Relaxed structures: I-43d Th3Sb4(110) on F-43m BeS(110)

1 cell of Th3Sb4(110) on 4 of BeS(110), with [1-11] along [1-1-1]; the film is strained by +3.1% and +3.1% in the plane and −2.2% along its normal. The learned potential PET-MAD placed the film on the substrate, for up to three pairs of terminations. DFT then relaxed up to 6 Å on each side of the interface, with the rest of the substrate held and the rest of the film rigid, and the same atoms of each slab alone.

The interface (44 Be, 44 S, 28 Sb and 21 Th atoms), relaxed in r2SCAN+rVV10:
137
Lattice="6.8798 4.8647 0 -6.8798 4.8647 0 0 0 56" pbc="T T F"
S -1.723 3.59 7.505
S 1.717 3.59 7.505
S -1.723 8.455 7.505
S 1.717 8.455 7.505
Be -3.442 4.526 7.996
Be -0.002 4.526 7.996
Be 3.438 4.526 7.996
Be -0.002 9.39 7.996
S 0.002 1.22 9.313
Be -1.718 2.434 9.255
Be 1.722 2.434 9.255
S -3.438 6.085 9.313
S 0.002 6.085 9.313
S 3.441 6.085 9.313
Be -1.718 7.299 9.255
Be 1.722 7.299 9.255
S -1.72 3.641 11.011
S 1.72 3.641 11.011
Be -3.439 4.861 11.041
Be 0.001 4.861 11.041
Be 3.441 4.861 11.041
S -1.72 8.506 11.011
S 1.72 8.506 11.011
Be 0.001 9.726 11.041
S 0 1.216 12.734
Be -1.72 2.432 12.734
Be 1.72 2.432 12.734
S -3.44 6.081 12.734
S 0 6.081 12.734
S 3.44 6.081 12.734
Be -1.72 7.297 12.734
Be 1.72 7.297 12.734
Be 0 0 14.454
S -5.16 3.649 14.454
S -1.72 3.648 14.454
S 1.72 3.648 14.454
S 5.16 3.648 14.454
Be -3.44 4.865 14.454
Be 0 4.865 14.454
Be 3.44 4.865 14.454
S 0 1.216 16.174
Be -1.72 2.432 16.174
Be 1.72 2.432 16.174
S -3.44 6.081 16.174
S 0 6.081 16.174
S 3.44 6.081 16.174
Be -1.72 7.297 16.174
Be 1.72 7.297 16.174
Be 0 0 17.894
S -5.16 3.648 17.894
S -1.72 3.648 17.894
S 1.72 3.648 17.894
S 5.16 3.648 17.894
Be -3.44 4.865 17.894
Be 0 4.865 17.894
Be 3.44 4.865 17.894
S 0 1.216 19.614
Be -1.72 2.432 19.614
Be 1.72 2.432 19.614
S -3.44 6.081 19.614
S 0 6.081 19.614
S 3.44 6.081 19.614
Be -1.72 7.297 19.614
Be 1.72 7.297 19.614
S -1.725 3.638 21.337
S 1.719 3.653 21.33
S 5.16 3.653 21.321
Be -6.873 4.864 21.34
Be -3.45 4.859 21.319
Be -0.003 4.853 21.312
Be 3.431 4.862 21.319
S 1.714 8.498 21.354
S 0.014 1.246 23.044
S -3.459 6.094 22.995
Be -1.737 7.29 23.033
Be -1.73 2.395 23.068
Be 1.72 2.454 23.081
S -0.01 6.085 23.065
S 3.416 6.077 23.07
Be 1.706 7.321 23.122
Be -0.02 4.53 24.386
Be 3.405 4.612 24.501
Be -0.018 0.069 24.745
Be -3.417 4.858 24.665
S -1.666 8.547 24.698
S -1.764 3.583 24.768
S 1.696 3.603 24.861
S 1.695 8.521 24.861
Sb -2.916 6.187 26.601
Sb -0.498 1.035 27.125
Th -0.075 7.616 27.087
Th -2.555 3.364 27.754
Sb 2.439 5.63 28.1
Th 1.974 2.474 28.681
Sb -5.213 4.171 29.416
Sb -1.8 6.743 29.6
Th 5.212 5.085 30.205
Sb -0.727 3.348 30.361
Th 0.976 6.226 30.978
Sb 2.72 3.364 31.649
Th -3.275 4.992 31.848
Sb 3.72 6.69 32.644
Sb 0.284 9.127 32.657
Th 0.168 2.562 33.459
Sb -0.682 5.76 33.697
Th 4.448 3.788 34.284
Sb -4.146 5.76 34.862
Th 1.844 7.431 35.12
Sb -1.754 1.779 35.917
Sb 1.692 4.211 35.909
Th -1.599 5.001 36.708
Sb -0.707 8.19 36.965
Th 1 1.357 37.538
Sb -4.123 3.33 38.131
Th 3.604 4.992 38.373
Sb 0.284 4.262 39.183
Sb -3.159 6.69 39.169
Th 0.168 7.427 39.984
Sb -0.682 0.895 40.222
Th -2.432 3.788 40.809
Sb 2.734 5.76 41.387
Th 1.844 2.567 41.645
Sb -5.188 4.211 42.434
Sb -1.754 6.644 42.443
Th 5.281 5.001 43.234
Sb -0.707 3.325 43.491
Th 0.985 6.193 44.108
Sb 2.651 3.304 44.668
Th -3.208 5.073 44.923
Sb 3.834 6.716 45.528
Sb 0.364 9.119 45.584
Th 0.013 2.392 46.584
Sb -0.389 5.619 46.986
Th 4.566 3.425 47.108
Th 2.056 7.677 47.817
Sb -4.227 5.904 48.006
Sb 4.685 6.113 48.719

The strained slab of I-43d Th3Sb4(110) alone (28 Sb and 21 Th atoms), relaxed in r2SCAN+rVV10:
49
Lattice="6.8798 4.8647 0 -6.8798 4.8647 0 0 0 35.84" pbc="T T F"
Sb -3.092 6.172 6.509
Sb -1.024 1.067 7.42
Th -0.464 7.637 7.47
Th -2.865 3.579 8.212
Sb 2.057 5.705 8.367
Th 1.667 2.442 8.78
Sb -5.609 4.241 9.713
Sb -2.165 6.697 9.82
Th 4.84 5.109 10.471
Sb -0.998 3.346 10.695
Th 0.642 6.236 11.26
Sb 2.374 3.35 11.861
Th -3.608 5.011 12.124
Sb 3.387 6.71 12.92
Sb -0.049 9.146 12.933
Th -0.165 2.581 13.735
Sb -1.015 5.779 13.973
Th 4.115 3.807 14.56
Sb -4.479 5.78 15.138
Th 1.511 7.451 15.396
Sb -2.087 1.799 16.193
Sb 1.359 4.231 16.185
Th -1.932 5.02 16.984
Sb -1.04 8.209 17.241
Th 0.667 1.377 17.813
Sb -4.456 3.349 18.407
Th 3.271 5.011 18.649
Sb -3.492 6.71 19.445
Sb -0.049 4.281 19.459
Th -0.165 7.446 20.26
Sb -1.015 0.915 20.498
Th -2.765 3.807 21.085
Sb 2.401 5.78 21.663
Th 1.511 2.586 21.921
Sb -5.521 4.231 22.71
Sb -2.087 6.663 22.719
Th 4.948 5.02 23.509
Sb -1.04 3.344 23.767
Th 0.652 6.212 24.384
Sb 2.318 3.323 24.944
Th -3.541 5.093 25.199
Sb 3.501 6.735 25.804
Sb 0.031 9.138 25.86
Th -0.32 2.411 26.86
Sb -0.722 5.639 27.262
Th 4.232 3.445 27.384
Th 1.723 7.697 28.093
Sb -4.56 5.923 28.282
Sb 4.352 6.133 28.995
